Relaxed point defects in SiSeS (P21/c)

Each is one defect in a periodic cell, named by the atoms that it adds and removes. Nearby atoms may have rearranged, and its site needn't be the most stable one. Unless it was free, the lattice is the bulk crystal's, which may come from another functional.

Sc in place of one Si atom (S16ScSe16Si15, charge -1), loosely relaxed in r2SCAN+rVV10:
48
Lattice="5.0347 -7.6851 5.6134 5.0347 7.6851 5.6134 -3.2261 0 11.9167" pbc="T T T"
Se 1.271 1.079 3.295
Se 3.338 -2.831 5.623
S 3.695 0.906 5.599
Se 3.248 4.646 5.609
S -0.196 -0.794 6.051
Sc 5.111 -6.473 6.6
Si 3.639 4.789 7.83
Si 3.758 -2.879 7.871
S 3.223 -4.919 8.366
Se 6.016 0.963 8.504
S 5.661 4.663 8.538
Se 2.462 -1.158 8.596
S 2.89 2.939 8.61
S 5.691 -2.878 8.744
Se -0.76 1.021 8.997
Si 4.919 2.801 9.264
Si 5.115 -4.85 9.456
Si 9.242 -1.063 10.518
Si 2.782 -1.04 10.862
Si 2.869 6.684 10.868
S 8.075 0.593 11.041
S 2.095 0.885 11.493
Se 5.229 2.844 11.53
Se 1.742 4.835 11.537
Se 1.565 -2.813 11.575
S 4.798 -0.917 11.553
Se 5.012 -4.671 11.724
S -2.156 -0.871 12.037
Si 4.102 0.995 12.219
Si 4.019 -6.616 12.349
Si 1.923 -2.816 13.838
Si 2.005 4.857 13.811
Se 7.661 -0.984 14.196
S 1.201 -4.687 14.549
S 3.928 -2.906 14.524
Se 0.808 -0.963 14.548
Se 4.427 0.989 14.481
S 1.3 2.939 14.46
S 4.025 4.727 14.514
Si 3.299 2.838 15.19
Si 3.208 -4.771 15.344
Si 1.191 -0.971 16.797
S 7.084 0.864 17.134
Se 3.536 -4.715 17.528
S 3.214 -0.857 17.469
Se 3.611 2.866 17.45
Si 2.491 1.029 18.174
Se 5.858 -1.045 20.126

Sc in place of one Si atom (S16ScSe16Si15, charge +1), relaxed in r2SCAN+rVV10:
48
Lattice="5.0347 -7.6851 5.6134 5.0347 7.6851 5.6134 -3.2261 0 11.9167" pbc="T T T"
Se 1.246 1.174 3.236
Se 3.635 4.836 5.479
S 3.655 0.79 5.56
Se 3.492 -2.986 5.702
S -0.026 -0.813 5.924
Si -0.803 1.047 6.661
Sc 4.231 -6.586 7.275
Si 3.821 4.879 7.745
Si 3.81 -2.794 7.951
S 2.944 3.074 8.443
Se 5.917 0.959 8.467
S 5.767 4.722 8.586
S 3.147 -4.728 8.741
Se 2.495 -1.102 8.652
S 5.785 -2.824 8.752
Se -0.688 0.803 8.917
Si 4.927 2.847 9.229
Si 5.212 -4.724 9.581
Si 9.148 -0.744 10.349
Si 3.009 6.738 10.833
Si 2.797 -1.058 10.934
S 7.835 0.725 10.956
S 2.032 0.845 11.536
Se 5.124 2.904 11.501
Se 1.809 4.931 11.484
Se 1.724 -2.941 11.629
S 4.803 -0.874 11.622
Se 5.26 -4.653 11.849
S -2.215 -0.277 11.999
Si 4.047 1.037 12.23
Si 2.041 4.982 13.776
Si 1.89 -3.001 13.915
Se 7.727 -0.924 14.117
S 1.047 -4.931 14.374
S 1.266 3.081 14.387
Se 4.391 1.073 14.486
Se 0.81 -1.125 14.566
S 4.005 4.84 14.594
S 3.768 -3.253 14.936
Si 2.976 -5.216 15.212
Si 3.255 2.915 15.176
Si 1.231 -1.07 16.808
S 7.295 0.948 17.058
Se 3.565 2.859 17.437
Se 3.091 -5.712 17.513
S 3.247 -0.854 17.454
Si 2.446 1.014 18.13
Se 5.865 -0.861 19.989

Sc in place of one Si atom (S16ScSe16Si15, atomic moments summing to 0.6 μB), relaxed in r2SCAN+rVV10:
48
Lattice="5.0347 -7.6851 5.6134 5.0347 7.6851 5.6134 -3.2261 0 11.9167" pbc="T T T"
Se 1.379 1.191 3.282
Se 3.548 -2.945 5.645
S 3.69 0.826 5.597
Se 3.29 4.628 5.555
S -0.098 -0.731 6.076
Sc 4.708 -6.717 6.926
Si 3.716 4.809 7.769
Si 3.808 -2.868 7.938
S 3.222 -4.871 8.531
Se 5.971 0.951 8.479
S 5.72 4.647 8.499
Se 2.488 -1.147 8.581
S 2.891 3.018 8.595
S 5.745 -2.848 8.791
Se -0.82 0.958 9.076
Si 4.92 2.811 9.246
Si 5.177 -4.799 9.543
Si 9.182 -1.043 10.453
Si 2.797 -1.055 10.864
Si 2.984 6.755 10.85
S 7.919 0.542 10.992
S 2.089 0.873 11.46
Se 5.226 2.852 11.51
Se 1.821 4.907 11.471
Se 1.607 -2.86 11.552
S 4.796 -0.92 11.586
Se 5.113 -4.635 11.822
S -2.257 -0.791 12.089
Si 4.092 1.007 12.206
Si 4.082 -6.577 12.399
Si 1.87 -2.877 13.823
Si 2.04 4.925 13.758
Se 7.835 -0.878 14.14
S 1.297 3.007 14.361
S 1.062 -4.757 14.453
Se 0.797 -1.002 14.534
Se 4.41 1.02 14.467
S 4.034 4.777 14.521
S 3.823 -3.03 14.659
Si 3.281 2.876 15.147
Si 3.007 -4.901 15.34
Si 1.268 -0.992 16.764
S 7.179 0.923 17.113
S 3.282 -0.816 17.425
Se 3.548 2.906 17.415
Se 3.037 -4.811 17.623
Si 2.49 1.039 18.149
Se 5.866 -0.984 20.068

Sc in place of one Si atom (S16ScSe16Si15, charge -2, atomic moments summing to 0.5 μB), loosely relaxed in r2SCAN+rVV10:
48
Lattice="5.0347 -7.6851 5.6134 5.0347 7.6851 5.6134 -3.2261 0 11.9167" pbc="T T T"
Se 1.242 0.962 3.299
Si 4.25 -1.007 4.81
Se 3.048 -2.77 5.483
S 3.618 0.925 5.542
Se 3.222 4.67 5.658
S -0.215 -0.812 6.13
Sc 5.064 -6.454 6.638
Si 4.089 -2.767 7.694
Si 3.675 4.824 7.861
S 3.421 -4.819 8.24
Se 5.956 0.942 8.505
Se 2.548 -1.196 8.566
S 2.899 2.98 8.64
S 5.693 4.674 8.589
S 5.969 -2.957 8.947
Se -0.788 1.04 9.054
Si 4.925 2.812 9.293
Si 5.225 -4.86 9.47
Si 9.213 -1.049 10.533
Si 2.83 -1.051 10.788
Si 2.868 6.696 10.902
S 8.048 0.61 11.04
S 2.12 0.874 11.442
Se 1.613 -2.824 11.537
S 4.817 -0.925 11.592
Se 5.24 2.827 11.557
Se 1.729 4.845 11.562
Se 5.032 -4.711 11.747
S -2.191 -0.868 12.063
Si 4.097 0.978 12.229
Si 4.015 -6.616 12.397
Si 1.916 -2.791 13.798
Si 1.975 4.864 13.839
Se 7.682 -0.947 14.234
Se 0.828 -0.905 14.444
S 1.179 -4.664 14.505
S 3.913 -2.902 14.525
Se 4.384 0.981 14.502
S 1.251 2.949 14.478
S 3.988 4.715 14.558
Si 3.249 2.822 15.213
Si 3.159 -4.747 15.35
S 7.083 0.874 17.163
Se 3.43 -4.649 17.545
S 3.044 -0.937 17.495
Se 3.563 2.797 17.472
Si 2.386 0.973 18.171
Se 5.855 -1.014 20.132

Sb in place of one Si atom (S16SbSe16Si15, charge -1), relaxed in r2SCAN+rVV10:
48
Lattice="5.0347 -7.6851 5.6134 5.0347 7.6851 5.6134 -3.2261 0 11.9167" pbc="T T T"
Se 1.116 1.122 3.162
Si 4.366 -1.047 4.912
S 3.616 0.84 5.581
Se 3.334 4.575 5.594
Se 3.299 -2.903 5.7
S -0.107 -0.84 6.003
Sb 5.091 -6.129 6.368
Si -0.903 1.025 6.705
Si 3.653 4.784 7.827
Si 3.622 -2.843 7.971
Se 5.99 0.938 8.482
Se 2.428 -1.031 8.639
S 2.891 2.93 8.593
S 5.668 4.65 8.554
S 2.943 -4.731 8.707
S 5.625 -2.905 8.683
Se -0.618 1.01 8.956
Si 4.914 2.781 9.258
Si 4.973 -4.805 9.471
Si 9.089 -1.057 10.481
Si 2.941 6.663 10.847
Si 2.739 -1.038 10.904
S 7.812 0.456 11.028
S 4.772 -0.927 11.543
Se 5.199 2.83 11.525
Se 1.793 4.834 11.526
Se 1.574 -2.855 11.619
S 2.059 0.867 11.588
Se 5.154 -4.725 11.73
S -2.276 -0.646 11.958
Si 4.093 0.978 12.235
Si 1.994 4.845 13.808
Si 1.994 -2.836 13.87
Se 7.68 -0.99 14.185
S 4.038 -2.839 14.453
Se 4.451 0.993 14.493
S 1.31 2.918 14.467
Se 0.787 -1.041 14.576
S 4.003 4.743 14.551
S 1.391 -4.724 14.658
Si 3.307 2.829 15.2
Si 3.456 -4.73 15.3
S 7.184 0.847 17.143
Se 3.996 -4.699 17.444
S 3.161 -0.89 17.475
Se 3.602 2.814 17.461
Si 2.42 1 18.156
Se 5.795 -1.081 20.086

Sb in place of one Si atom (S16SbSe16Si15, charge -3), loosely relaxed in r2SCAN+rVV10:
48
Lattice="5.0347 -7.6851 5.6134 5.0347 7.6851 5.6134 -3.2261 0 11.9167" pbc="T T T"
Se 1.107 1.068 3.249
S 3.687 0.904 5.537
Se 3.445 4.596 5.584
Se 3.365 -2.864 5.666
Sb 5.309 -5.851 5.979
S -0.109 -0.768 6.094
Si 3.719 4.8 7.815
Si 3.683 -2.854 7.955
Se 6.028 0.913 8.473
Se 2.508 -1.002 8.583
S 2.951 2.934 8.562
S 5.729 4.648 8.558
S 2.948 -4.708 8.664
S 5.659 -2.94 8.697
Se -0.772 0.983 8.999
Si 4.97 2.773 9.233
Si 4.996 -4.883 9.456
Si 9.171 -0.991 10.51
Si 2.994 6.691 10.843
Si 2.767 -1.028 10.857
S 7.853 0.465 11.066
Se 1.543 -2.789 11.541
S 4.791 -0.958 11.549
S 2.114 0.893 11.523
Se 5.241 2.813 11.501
Se 1.821 4.858 11.48
Se 5.035 -4.656 11.748
S -2.201 -0.586 11.946
Se -0.639 2.986 11.95
Si 4.129 0.96 12.212
Si 4.055 -6.597 12.391
Si 1.765 -2.937 13.827
Si 1.984 4.824 13.771
Se 7.754 -0.98 14.168
S 0.964 -4.776 14.304
S 1.322 2.886 14.422
Se 0.702 -1.008 14.529
Se 4.461 0.974 14.463
S 4.001 4.726 14.52
S 3.669 -3.031 14.724
Si 3.31 2.818 15.19
Si 3.02 -4.955 15.603
Si 1.165 -0.995 16.749
S 7.157 0.853 17.081
S 3.192 -0.871 17.415
Se 3.697 2.803 17.434
Si 2.483 1.01 18.143
Se 5.802 -1.102 20.095

Sb in place of one Si atom (S16SbSe16Si15, charge -2, atomic moments summing to 0.5 μB), loosely relaxed in r2SCAN+rVV10:
48
Lattice="5.0347 -7.6851 5.6134 5.0347 7.6851 5.6134 -3.2261 0 11.9167" pbc="T T T"
Se 1.089 1.081 3.103
Si 4.352 -1.013 4.903
S 3.631 0.885 5.571
Se 3.354 4.49 5.618
Se 3.256 -2.845 5.697
Sb 5.032 -6.049 5.947
S -0.09 -0.811 6.029
Si -0.894 1.06 6.711
Si 3.628 4.784 7.846
Si 3.601 -2.848 7.974
Se 6.004 0.949 8.498
S 5.604 -2.93 8.648
Se 2.425 -1.008 8.63
S 2.876 2.924 8.623
S 5.647 4.659 8.573
S 2.903 -4.715 8.694
Se -0.622 1.027 8.961
Si 4.903 2.784 9.264
Si 4.978 -4.885 9.38
Si 9.09 -1.119 10.54
Si 2.725 -1.037 10.893
Si 2.967 6.671 10.866
S 7.744 0.315 11.133
S 4.76 -0.941 11.532
Se 5.197 2.806 11.528
Se 1.825 4.835 11.529
Se 1.571 -2.846 11.628
S 2.059 0.868 11.599
Se 5.116 -4.703 11.667
S -2.287 -0.705 11.979
Si 4.092 0.955 12.243
Si 2.011 4.847 13.812
Si 2.008 -2.81 13.874
Se 7.665 -0.99 14.206
S 4.053 -2.826 14.436
Se 4.456 0.98 14.502
S 1.334 2.922 14.49
Se 0.796 -1.003 14.568
S 4.024 4.744 14.559
S 1.406 -4.669 14.748
Si 3.332 2.832 15.21
Si 3.483 -4.704 15.366
S 7.188 0.847 17.158
Se 4.114 -4.649 17.478
S 3.149 -0.887 17.488
Se 3.641 2.797 17.471
Si 2.424 1.006 18.171
Se 5.8 -1.114 20.134

Sb in place of one Si atom (S32SbSe32Si31, charge +1), relaxed in r2SCAN+rVV10:
96
Lattice="3.2261 7.6851 -11.9167 -3.2261 7.6851 11.9167 10.0694 0 11.2269" pbc="T T T"
Se 4.204 8.735 -8.636
S 2.966 6.811 -5.918
Se 3.34 10.568 -5.859
Si 2.211 8.684 -5.212
Se 5.682 6.705 -3.302
S 2.188 4.796 -3.04
Se 2.541 8.65 -2.958
S 2.15 12.393 -2.956
Si 1.493 2.9 -2.379
Si 1.421 10.501 -2.261
Si 6.002 6.694 -1.042
S 5.264 8.578 -0.351
Se 8.395 10.553 -0.353
Se 4.904 4.833 -0.325
S 8.009 6.818 -0.322
Se 1.905 3.086 -0.101
S 1.347 14.296 -0.05
S 1.358 6.801 0.014
Se 1.739 10.537 -0.001
Si 7.275 8.709 0.363
Si 0.622 8.689 0.714
Sb 0.713 1.067 0.783
Si 5.2 4.865 1.944
Si 5.18 12.554 1.936
Se 10.716 6.689 2.303
S 4.465 2.974 2.63
Se 7.587 8.691 2.626
S 4.452 10.667 2.628
S 7.19 12.427 2.647
S 7.21 4.728 2.655
Se 4.072 6.701 2.652
Se 4.062 14.402 2.662
S 0.545 4.752 3.035
Se 0.942 8.668 2.972
S 0.544 12.389 2.99
Si 6.48 2.836 3.339
Si 6.464 10.535 3.338
Si -0.184 10.501 3.694
Si -0.226 2.932 3.814
Si 11.028 6.685 4.57
Si 4.387 6.683 4.919
Si 4.386 14.372 4.929
Se 9.887 4.849 5.272
S 10.288 8.573 5.259
Se 9.9 12.497 5.272
S 3.667 0.894 5.623
Se 6.794 2.864 5.603
Se 3.273 4.834 5.634
S 6.399 6.814 5.626
S 3.654 8.573 5.603
Se 6.778 10.555 5.602
Se 3.263 12.528 5.631
S 6.403 14.497 5.627
S -0.265 6.791 5.994
Se 0.132 10.534 5.957
Si 5.683 1.019 6.321
Si 5.666 8.705 6.312
Si -0.985 8.688 6.659
Si 10.214 4.903 7.53
Si 10.215 12.498 7.532
Si 3.583 4.863 7.898
Si 3.58 12.549 7.897
S 9.531 2.992 8.234
S 9.485 10.617 8.231
Se 9.067 14.342 8.227
Se 9.081 6.716 8.274
Se 5.992 1.001 8.586
S 2.853 2.974 8.591
S 5.595 4.734 8.608
Se 2.456 6.703 8.614
Se 5.978 8.683 8.577
S 2.846 10.66 8.581
S 5.59 12.416 8.609
Se -0.648 8.703 8.934
Si 4.865 2.845 9.297
Si 4.858 10.525 9.294
Si 9.413 6.679 10.537
Si 9.359 14.247 10.473
Si 2.769 6.684 10.876
S 8.574 0.787 11.147
S 8.677 8.56 11.234
Se 8.304 4.822 11.259
Se 8.258 12.439 11.251
Se 1.642 4.842 11.588
S 4.779 6.814 11.587
S 2.036 8.575 11.562
Se 5.166 10.548 11.561
Si 4.05 8.705 12.274
Si 8.6 4.876 13.519
Si 8.598 12.512 13.524
S 7.887 2.964 14.212
Se 7.467 6.701 14.242
S 7.865 10.634 14.225
Se 4.364 8.677 14.538
Si 7.793 6.67 16.507
S 7.065 8.559 17.205

Sb in place of one Si atom (S32SbSe32Si31, atomic moments summing to 0.6 μB), relaxed in r2SCAN+rVV10:
96
Lattice="3.2261 7.6851 -11.9167 -3.2261 7.6851 11.9167 10.0694 0 11.2269" pbc="T T T"
S 3.001 6.838 -5.905
Se 3.311 10.627 -5.783
Si 2.237 8.708 -5.193
Se 5.699 6.695 -3.309
S 2.257 4.81 -3.109
Se 2.541 8.667 -2.933
S 2.115 12.433 -2.886
Si 1.599 2.938 -2.321
Si 1.416 10.516 -2.24
Si 6.029 6.681 -1.049
S 11.299 8.32 -0.839
S 5.283 8.561 -0.357
Se 4.945 4.817 -0.34
S 8.039 6.82 -0.342
Se 4.855 12.512 -0.333
Se 2.06 3.049 -0.111
S 1.387 6.79 0.036
Se 1.73 10.533 0.019
S 1.089 14.611 0.035
Si 7.296 8.704 0.348
Si 0.636 8.673 0.723
Sb 0.237 1.397 0.802
Si 5.226 4.845 1.93
Si 5.172 12.529 1.931
Se 10.784 6.707 2.302
S 4.49 2.954 2.611
S 7.237 4.711 2.639
Se 4.097 6.685 2.641
Se 7.619 8.687 2.611
S 4.461 10.63 2.617
S 7.186 12.417 2.64
Se 4.031 14.363 2.639
Se 0.952 8.651 2.983
S 0.565 12.383 2.977
S 0.582 4.754 3.082
Se 1.033 1.069 3.248
Si 6.501 2.82 3.321
Si 6.475 10.517 3.324
Si -0.164 10.502 3.687
Si -0.134 2.895 3.874
Si 11.072 6.684 4.574
Si 4.399 6.664 4.908
Si 4.36 14.356 4.901
Se 9.915 4.855 5.277
S 10.318 8.568 5.262
Se 9.922 12.504 5.29
S 3.632 0.882 5.578
Se 6.801 2.84 5.585
Se 3.276 4.822 5.624
S 6.411 6.799 5.617
S 3.664 8.554 5.592
Se 6.788 10.538 5.588
Se 3.255 12.51 5.632
S 6.372 14.487 5.605
Se 0.164 10.526 5.943
S -0.244 6.792 5.996
Si 5.644 1.012 6.284
Si 5.676 8.689 6.301
Si -0.958 8.691 6.672
Si 10.276 4.887 7.533
Si 10.194 12.514 7.561
Si 3.58 4.851 7.889
Si 3.585 12.532 7.894
S 9.49 10.606 8.228
Se 9 14.313 8.229
S 9.616 2.998 8.29
Se 9.118 6.687 8.296
Se 5.951 0.979 8.541
S 2.841 2.965 8.577
S 5.595 4.715 8.592
Se 2.458 6.69 8.607
Se 5.993 8.67 8.564
S 2.855 10.64 8.578
S 5.596 12.4 8.604
Se -0.616 8.702 8.929
Si 4.855 2.828 9.277
Si 4.867 10.506 9.287
Si 9.187 14.306 10.505
Si 9.448 6.641 10.557
Si 2.769 6.659 10.871
S 8.693 8.521 11.243
Se 8.359 4.776 11.3
Se 8.285 12.354 11.25
Se 5.156 2.878 11.542
Se 5.187 10.51 11.55
S 4.784 6.776 11.578
S 2.048 8.55 11.562
Si 4.062 8.672 12.262
Si 8.617 12.502 13.503
Si 8.649 4.852 13.569
S 7.882 10.631 14.237
S 7.95 2.948 14.269
Se 7.493 6.682 14.251
Se 4.38 8.652 14.527
Si 7.813 6.671 16.518
S 7.091 8.563 17.208

In in place of one Si atom (InS16Se16Si15, charge -1), loosely relaxed in r2SCAN+rVV10:
48
Lattice="5.0347 -7.6851 5.6134 5.0347 7.6851 5.6134 -3.2261 0 11.9167" pbc="T T T"
Se 1.028 1.023 3.283
Si 4.385 -1.013 4.922
Si 4.331 6.59 4.897
Se 3.292 -2.871 5.65
S 3.661 0.876 5.615
Se 3.193 4.712 5.615
S -0.231 -0.848 6.087
In 5.704 -6.597 6.384
Si 3.582 4.812 7.842
Si 3.613 -2.855 7.917
S 2.894 -4.742 8.601
Se 2.47 -1.002 8.591
Se 6.014 0.985 8.55
S 2.855 2.939 8.599
S 5.603 4.688 8.552
S 5.604 -2.958 8.662
Se -0.699 1.053 8.995
Si 4.877 2.818 9.272
Si 4.892 -4.852 9.411
Si 2.773 -0.992 10.852
Si 2.837 6.672 10.877
S 8.462 0.706 11.107
S 4.795 -0.874 11.537
S 2.066 0.902 11.549
Se 5.21 2.844 11.533
Se 1.721 4.812 11.517
Se 1.596 -2.79 11.568
Se 5.049 -4.734 11.688
S -1.935 -1.148 11.839
Si 4.026 -6.642 12.348
Si 4.083 1.012 12.25
Si 1.966 -2.78 13.823
Si 1.971 4.812 13.792
Se 7.603 -0.976 14.217
S 3.997 -2.842 14.456
Se 4.399 0.963 14.513
S 1.259 2.908 14.48
S 3.996 4.669 14.48
S 1.294 -4.662 14.553
Se 0.812 -0.968 14.578
Si 3.26 2.807 15.207
Si 3.318 -4.706 15.284
S 7.08 0.857 17.171
Se 3.685 -4.531 17.476
S 3.179 -0.878 17.519
Se 3.562 2.845 17.471
Si 2.453 1.011 18.212
Se 5.83 -1.099 20.132

In in place of one Si atom (InS16Se16Si15, charge +1), loosely relaxed in r2SCAN+rVV10:
48
Lattice="5.0347 -7.6851 5.6134 5.0347 7.6851 5.6134 -3.2261 0 11.9167" pbc="T T T"
Se 1.139 1.175 3.244
S 3.671 0.795 5.538
Se 3.615 4.882 5.495
Se 3.481 -2.981 5.685
S -0.065 -0.852 5.886
Si -0.801 1.028 6.626
In 4.113 -6.709 7.41
Si 3.797 4.847 7.756
Si 3.768 -2.785 7.933
S 2.961 3.018 8.435
Se 5.95 0.957 8.492
Se 2.496 -1.054 8.628
S 5.748 4.731 8.589
S 5.745 -2.806 8.74
S 3.069 -4.679 8.785
Se -0.636 0.798 8.867
Si 4.939 2.843 9.243
Si 5.134 -4.671 9.593
Si 9.23 -0.713 10.358
Si 2.801 -1.026 10.91
Si 2.952 6.7 10.859
S 7.927 0.809 10.963
S 2.034 0.868 11.54
Se 5.132 2.922 11.514
Se 1.767 4.896 11.53
Se 1.749 -2.914 11.615
S 4.81 -0.844 11.6
Se 5.268 -4.66 11.847
S -2.069 -0.279 11.817
Si 4.048 1.052 12.235
Si 2.007 4.961 13.818
Si 1.946 -2.983 13.9
Se 7.585 -1.028 14.153
S 1.143 -4.923 14.347
S 1.256 3.056 14.445
Se 0.827 -1.12 14.549
Se 4.391 1.074 14.493
S 3.982 4.837 14.613
S 3.836 -3.212 14.899
Si 3.08 -5.191 15.196
Si 3.253 2.908 15.207
Si 1.236 -1.077 16.794
S 7.282 0.937 17.048
Se 3.153 -5.712 17.459
S 3.243 -0.872 17.475
Se 3.578 2.851 17.467
Si 2.457 1.003 18.145
Se 5.825 -0.882 20.006

In in place of one Si atom (InS16Se16Si15, charge +3), loosely relaxed in r2SCAN+rVV10:
48
Lattice="5.0347 -7.6851 5.6134 5.0347 7.6851 5.6134 -3.2261 0 11.9167" pbc="T T T"
Se 1.184 0.998 3.445
Se 3.917 4.364 5.561
Se 3.975 -3.122 5.654
S 3.497 0.567 5.768
S -0.286 -0.846 6.275
Si 5.457 0.979 6.478
In 5.242 -6.796 6.767
Si 3.921 4.752 8
Si 3.912 -2.883 8.122
Se 2.653 -1.065 8.533
S 3.138 -4.796 8.61
Se 6.15 0.911 8.605
S 3.102 2.888 8.603
S 5.899 4.618 8.74
S 5.853 -2.983 8.93
Se -1.024 1.09 9.121
Si 5.078 2.75 9.43
Si 5.057 -4.88 9.631
Si 2.816 -1.009 10.84
Si 2.885 6.667 10.853
S 8.259 0.266 11.112
Se 1.681 4.801 11.342
Se 1.535 -2.784 11.441
S 2.114 0.93 11.407
S 4.778 -0.918 11.682
Se 5.334 2.81 11.677
S -1.771 -0.863 11.78
Se 5.071 -4.709 11.889
Si 4.07 1.011 12.271
Si 3.936 -6.611 12.414
Si 1.876 4.83 13.596
Si 1.768 -2.699 13.687
Se 7.848 -1.023 14.126
S 1.028 2.944 14.234
S 0.923 -4.556 14.365
S 3.725 -2.835 14.539
Se 0.711 -0.848 14.509
S 3.838 4.658 14.457
Se 4.218 0.981 14.582
Si 2.983 2.815 15.015
Si 2.885 -4.691 15.155
Si 1.365 6.602 16.583
Si 1.377 -0.934 16.654
S 7.091 0.883 17.008
S 3.338 -0.541 17.386
Se 2.826 -4.345 17.546
Se 2.835 3.162 17.474
Se 5.81 -1.063 20.008

In in place of one Si atom (InS16Se16Si15, atomic moments summing to 0.6 μB), loosely relaxed in r2SCAN+rVV10:
48
Lattice="5.0347 -7.6851 5.6134 5.0347 7.6851 5.6134 -3.2261 0 11.9167" pbc="T T T"
Se 0.951 1.003 3.296
Si 4.39 -1.012 4.916
Si 4.343 6.527 4.865
Se 3.297 -2.878 5.638
S 3.656 0.864 5.629
Se 3.218 4.663 5.61
S -0.195 -0.818 6.083
In 5.659 -6.608 6.38
Si 3.655 4.792 7.836
Si 3.605 -2.852 7.904
S 5.667 4.673 8.546
S 2.862 -4.73 8.608
Se 2.483 -0.994 8.584
Se 6.025 0.972 8.552
S 2.888 2.959 8.626
S 5.604 -2.987 8.657
Se -0.702 1.051 9.015
Si 4.919 2.814 9.293
Si 4.837 -4.831 9.447
Si 2.779 -0.983 10.848
Si 2.879 6.688 10.867
S 8.377 0.579 11.191
S 4.798 -0.871 11.543
S 2.075 0.918 11.53
Se 1.746 4.822 11.495
Se 1.594 -2.782 11.563
Se 5.237 2.853 11.552
Se 5.03 -4.706 11.717
S -1.934 -1.14 11.835
Si 4.087 1.019 12.247
Si 4.025 -6.629 12.369
Si 1.95 -2.768 13.819
Si 1.988 4.829 13.779
Se 7.667 -0.959 14.176
S 1.278 -4.67 14.523
S 3.977 -2.836 14.492
Se 4.389 0.966 14.511
S 1.249 2.932 14.455
S 4 4.681 14.485
Se 0.802 -0.955 14.575
Si 3.253 2.812 15.2
Si 3.29 -4.713 15.275
S 7.089 0.852 17.161
Se 3.615 -4.531 17.486
S 3.187 -0.869 17.507
Se 3.54 2.865 17.467
Si 2.455 1.013 18.209
Se 5.837 -1.068 20.112

In in place of one Si atom (InS16Se16Si15, charge +2, atomic moments summing to 0.6 μB), loosely relaxed in r2SCAN+rVV10:
48
Lattice="5.0347 -7.6851 5.6134 5.0347 7.6851 5.6134 -3.2261 0 11.9167" pbc="T T T"
Se 0.88 0.499 2.764
In 4.248 -4.934 5.019
S 3.729 0.861 5.523
Se 3.066 -2.712 5.655
Se 3.436 4.964 5.747
S -0.229 -1.112 5.928
Si -0.734 0.868 6.498
Si 3.597 -2.95 7.953
Si 3.569 4.848 8.017
S 5.677 -3.352 8.2
S 2.783 -4.801 8.615
Se 2.655 -1.028 8.627
Se 5.977 0.931 8.616
S 2.828 2.921 8.56
Se -0.247 0.929 8.735
S 5.586 4.664 8.696
Si 4.857 -5.176 8.977
Si 4.819 2.765 9.32
Si 2.832 -1.054 10.916
Si 9.269 -0.665 10.884
Si 2.737 6.614 10.988
Se 5.544 -5.168 11.148
S 7.955 0.894 11.371
Se 1.725 -2.941 11.542
S 2.004 0.803 11.554
Se 5.011 2.892 11.595
S 4.799 -0.88 11.695
Se 1.51 4.96 11.905
Si 3.992 1.009 12.337
S -2.085 -0.184 12.556
Si 2.131 -2.88 13.765
Si 2.058 5.021 14.127
S 1.494 -4.9 14.373
S 4.177 -3.017 14.361
Se 7.364 -1.087 14.366
Se 0.902 -1.149 14.537
Se 4.254 0.982 14.602
S 4.096 4.724 14.677
S 1.217 3.178 14.805
Si 3.619 -4.968 15.003
Si 3.262 2.877 15.37
Si 1.277 -0.989 16.778
S 7.273 0.922 17.226
Se 3.6 -5.084 17.284
S 3.212 -0.972 17.604
Se 3.661 2.793 17.622
Si 2.49 0.971 18.272
Se 6.227 -0.67 20.51

Ni in place of one Si atom (NiS16Se16Si15, charge -2, atomic moments summing to 1.7 μB), loosely relaxed in r2SCAN+rVV10:
48
Lattice="5.0347 -7.6851 5.6134 5.0347 7.6851 5.6134 -3.2261 0 11.9167" pbc="T T T"
Se 1.052 1.041 2.967
Si 4.354 -1.01 4.918
Si 4.382 6.669 4.966
S 3.639 0.888 5.605
Se 3.229 4.745 5.616
Se 3.258 -2.848 5.669
S -0.21 -0.838 6.021
Ni 5.575 -6.597 6.229
Si 3.6 4.824 7.832
Si 3.598 -2.854 7.939
Se 6.007 0.982 8.547
S 2.888 -4.73 8.614
S 5.588 -2.93 8.648
Se 2.439 -1.006 8.626
S 2.863 2.953 8.604
S 5.62 4.687 8.555
Se -0.693 1.041 8.953
Si 4.954 -4.915 9.284
Si 4.882 2.822 9.271
Si 2.759 -1.016 10.883
Si 2.84 6.683 10.867
S 8.486 0.74 11.161
S 4.789 -0.887 11.55
Se 5.198 2.833 11.536
Se 1.698 4.843 11.542
Se 5.14 -4.776 11.588
Se 1.625 -2.836 11.61
S 2.052 0.88 11.581
S -1.942 -1.006 11.958
Si 4.068 -6.624 12.306
Si 4.076 0.998 12.255
Si 1.964 4.853 13.819
Si 1.973 -2.818 13.875
Se 7.599 -0.977 14.212
S 3.992 -2.887 14.519
Se 4.401 0.978 14.518
S 1.262 2.928 14.478
S 3.997 4.697 14.503
S 1.279 -4.686 14.607
Se 0.797 -0.992 14.576
Si 3.258 2.828 15.203
Si 3.307 -4.759 15.38
S 7.101 0.872 17.163
S 3.152 -0.881 17.518
Se 3.553 2.842 17.47
Se 3.681 -4.754 17.551
Si 2.432 1.009 18.206
Se 5.858 -1.054 20.177
